Relaxed structures: Fm-3m BaSe(100) on I-42d CuInS2(110)

6 cells of BaSe(100) on 3 of CuInS2(110), with [001] along [1-11]; the film is strained by +2.6% and −3.7% in the plane and +0.5% along its normal. The learned potential PET-MAD placed the film on the substrate, for up to three pairs of terminations. DFT then relaxed up to 6 Å on each side of the interface, with the rest of the substrate held and the rest of the film rigid, and the same atoms of each slab alone.

The interface (36 Ba, 36 Cu, 36 In, 72 S and 36 Se atoms), relaxed in r2SCAN+rVV10:
216
Lattice="6.7768 0 0 -0.1764 19.1043 0 0 0 56" pbc="T T F"
S 1.046 3.769 7.509
S 5.505 10.137 7.509
S 3.187 16.505 7.509
S 5.702 0.843 7.633
S 3.384 7.211 7.633
S 1.066 13.579 7.633
In 1.35 5.997 8.241
In 5.809 12.365 8.241
In 3.491 18.733 8.241
Cu 5.923 2.984 8.309
Cu 3.605 9.352 8.309
Cu 1.288 15.72 8.309
Cu 2.058 3.312 9.491
Cu 6.517 9.68 9.491
Cu 4.199 16.048 9.491
S 4.342 3.916 9.578
S 2.024 10.284 9.578
S 6.483 16.652 9.578
In 0.067 0.03 9.658
In 4.526 6.399 9.658
In 2.209 12.767 9.658
S 2.329 0.976 9.798
S 0.012 7.344 9.798
S 4.471 13.712 9.798
S 1.138 4.064 11.483
S 5.597 10.432 11.483
S 3.279 16.8 11.483
Cu 3.407 -0.001 11.592
In 5.593 3.179 11.592
Cu 1.089 6.367 11.592
In 3.276 9.547 11.592
Cu 5.548 12.735 11.592
In 0.958 15.915 11.592
S 5.591 0.704 11.718
S 3.273 7.072 11.718
S 0.955 13.44 11.718
S 2.187 0.704 13.429
S 6.646 7.072 13.429
S 4.328 13.44 13.429
Cu 0 0 13.542
In 2.229 3.184 13.542
Cu 4.459 6.368 13.542
In -0.088 9.552 13.542
Cu 2.141 12.736 13.542
In 4.371 15.92 13.542
S 4.546 4.072 13.655
S 2.228 10.441 13.655
S -0.09 16.809 13.655
S 5.705 0.888 15.373
S 3.387 7.256 15.373
S 1.069 13.625 15.373
In 3.388 0 15.486
Cu 5.618 3.184 15.486
In 1.071 6.368 15.486
Cu 3.3 9.552 15.486
In 5.53 12.736 15.486
Cu 0.983 15.92 15.486
S 1.028 3.888 15.598
S 5.487 10.256 15.598
S 3.169 16.624 15.598
S 4.416 3.888 17.316
S 2.099 10.256 17.316
S 6.558 16.624 17.316
In 0 0 17.429
Cu 2.229 3.184 17.429
In 4.459 6.368 17.429
Cu -0.088 9.552 17.429
In 2.141 12.736 17.429
Cu 4.371 15.92 17.429
S 2.316 0.888 17.542
S -0.001 7.256 17.542
S 4.458 13.625 17.542
S 1.157 4.072 19.26
S 5.617 10.441 19.26
S 3.299 16.809 19.26
Cu 3.388 0 19.373
In 5.618 3.184 19.373
Cu 1.071 6.368 19.373
In 3.3 9.552 19.373
Cu 5.53 12.736 19.373
In 0.983 15.92 19.373
S 5.575 0.704 19.485
S 3.257 7.072 19.485
S 0.94 13.44 19.485
S 2.187 0.704 21.203
S 6.646 7.072 21.203
S 4.328 13.44 21.203
Cu 0 0 21.316
In 2.229 3.184 21.316
Cu 4.459 6.368 21.316
In -0.088 9.552 21.316
Cu 2.141 12.736 21.316
In 4.371 15.92 21.316
S 4.546 4.072 21.429
S 2.228 10.441 21.429
S -0.09 16.809 21.429
S 5.705 0.888 23.147
S 3.387 7.256 23.147
S 1.069 13.625 23.147
In 3.388 0 23.26
Cu 5.618 3.184 23.26
In 1.071 6.368 23.26
Cu 3.3 9.552 23.26
In 5.53 12.736 23.26
Cu 0.983 15.92 23.26
S 1.028 3.888 23.372
S 5.487 10.256 23.372
S 3.169 16.624 23.372
S 4.388 3.876 25.049
S 2.035 10.318 25.026
S 6.62 16.576 25.133
Cu 2.224 3.117 25.207
In 4.433 6.367 25.196
S 6.706 7.341 25.228
In 6.593 19.042 25.179
Cu 6.627 9.639 25.271
In 2.123 12.791 25.275
S 4.469 13.645 25.311
Cu 4.372 15.963 25.282
S 2.324 0.821 25.357
S 1.017 4.311 26.777
In 5.66 3.184 27.087
Cu 0.922 6.576 27.112
In 3.177 9.618 27.097
S 5.514 10.447 27.09
Cu 5.588 12.772 27.125
In 1.181 15.886 27.145
S 5.577 0.71 27.243
S 3.13 7.139 27.157
S 3.484 16.809 27.261
S 0.998 13.429 27.42
Cu 3.158 19.1 27.362
In 2.492 2.914 28.057
Cu 4.698 6.24 28.409
Cu 0.279 19.011 28.494
S 4.414 4.101 29.009
S 4.367 13.3 28.969
S 6.674 6.952 29.051
In 6.426 9.366 29.144
S 1.968 10.377 29.082
S 2.295 0.858 29.228
In 4.728 15.665 29.237
S 0.136 16.875 29.17
Cu 2.245 12.632 29.481
Se 5.563 9.43 31.669
Ba 5.653 6.032 31.886
Se 1.786 12.592 31.922
Ba 5.223 12.594 31.863
Ba 1.626 15.78 31.942
Se 4.88 15.798 31.936
Ba 5.351 18.989 31.929
Ba 2.3 2.905 32.008
Ba 2.197 9.244 31.963
Se 2.32 6.112 32.08
Se 5.756 2.93 32.165
Se 1.943 18.823 32.27
Se 2.1 9.366 35.237
Ba 1.947 12.542 35.227
Se 5.328 12.535 35.196
Se 2.197 2.976 35.314
Ba 5.572 2.983 35.319
Ba 2.16 6.139 35.272
Se 5.556 6.21 35.253
Ba 5.488 9.349 35.292
Se 1.835 15.69 35.261
Ba 5.241 15.733 35.312
Se 5.335 18.877 35.265
Ba 1.942 18.902 35.356
Ba 2.103 2.982 38.59
Se 5.492 2.982 38.59
Se 2.074 6.166 38.59
Ba 5.463 6.166 38.59
Ba 2.045 9.35 38.59
Se 5.433 9.35 38.59
Se 2.015 12.534 38.59
Ba 5.404 12.534 38.59
Ba 1.986 15.718 38.59
Se 5.374 15.718 38.59
Se 1.956 18.902 38.59
Ba 5.345 18.902 38.59
Se 2.103 2.982 41.911
Ba 5.492 2.982 41.911
Ba 2.074 6.166 41.911
Se 5.463 6.166 41.911
Se 2.045 9.35 41.911
Ba 5.433 9.35 41.911
Ba 2.015 12.534 41.911
Se 5.404 12.534 41.911
Se 1.986 15.718 41.911
Ba 5.374 15.718 41.911
Ba 1.956 18.902 41.911
Se 5.345 18.902 41.911
Ba 2.111 2.985 45.235
Se 5.491 2.986 45.231
Se 2.073 6.17 45.231
Ba 5.47 6.169 45.235
Ba 2.052 9.353 45.235
Se 5.432 9.354 45.231
Se 2.014 12.538 45.231
Ba 5.411 12.537 45.235
Ba 1.993 15.721 45.235
Se 5.373 15.722 45.231
Se 1.956 18.906 45.231
Ba 5.352 18.905 45.235
Se 2.107 2.985 48.497
Ba 5.495 2.985 48.476
Ba 2.077 6.169 48.476
Se 5.466 6.17 48.497
Se 2.048 9.354 48.497
Ba 5.436 9.353 48.476
Ba 2.018 12.537 48.476
Se 5.407 12.538 48.497
Se 1.989 15.722 48.497
Ba 5.377 15.721 48.476
Ba 1.96 18.905 48.476
Se 5.348 18.906 48.497

The strained slab of Fm-3m BaSe(100) alone (36 Ba and 36 Se atoms), relaxed in r2SCAN+rVV10:
72
Lattice="6.7768 0 0 -0.1764 19.1043 0 0 0 30.24" pbc="T T F"
Ba 2.112 2.979 6.896
Se 5.5 2.979 6.874
Se 2.083 6.163 6.874
Ba 5.471 6.163 6.896
Ba 2.053 9.347 6.896
Se 5.442 9.348 6.874
Se 2.024 12.532 6.874
Ba 5.412 12.531 6.896
Ba 1.994 15.715 6.896
Se 5.383 15.716 6.874
Se 1.965 18.9 6.874
Ba 5.353 18.899 6.896
Se 2.109 2.979 10.14
Ba 5.498 2.979 10.135
Ba 2.081 6.163 10.135
Se 5.468 6.163 10.14
Se 2.05 9.348 10.14
Ba 5.44 9.347 10.135
Ba 2.022 12.531 10.135
Se 5.409 12.532 10.14
Se 1.991 15.716 10.14
Ba 5.381 15.715 10.135
Ba 1.963 18.899 10.135
Se 5.35 18.9 10.14
Ba 2.108 2.977 13.459
Se 5.497 2.977 13.459
Se 2.079 6.161 13.459
Ba 5.467 6.161 13.459
Ba 2.049 9.345 13.459
Se 5.438 9.345 13.459
Se 2.02 12.529 13.459
Ba 5.408 12.529 13.459
Ba 1.991 15.713 13.459
Se 5.379 15.713 13.459
Se 1.961 18.897 13.459
Ba 5.35 18.897 13.459
Se 2.108 2.977 16.78
Ba 5.497 2.977 16.78
Ba 2.079 6.161 16.78
Se 5.467 6.161 16.78
Se 2.049 9.345 16.78
Ba 5.438 9.345 16.78
Ba 2.02 12.529 16.78
Se 5.408 12.529 16.78
Se 1.991 15.713 16.78
Ba 5.379 15.713 16.78
Ba 1.961 18.897 16.78
Se 5.35 18.897 16.78
Ba 2.115 2.979 20.104
Se 5.496 2.981 20.1
Se 2.078 6.165 20.1
Ba 5.474 6.163 20.104
Ba 2.056 9.348 20.104
Se 5.437 9.349 20.1
Se 2.019 12.533 20.1
Ba 5.415 12.532 20.104
Ba 1.998 15.716 20.104
Se 5.378 15.717 20.1
Se 1.96 18.901 20.1
Ba 5.357 18.9 20.104
Ba 5.5 2.98 23.345
Ba 2.082 6.164 23.345
Ba 5.441 9.348 23.345
Ba 2.023 12.532 23.345
Ba 5.382 15.716 23.345
Ba 1.964 18.9 23.345
Se 2.112 2.98 23.366
Se 5.471 6.164 23.366
Se 2.053 9.348 23.366
Se 5.412 12.533 23.366
Se 1.994 15.716 23.366
Se 5.353 18.901 23.366
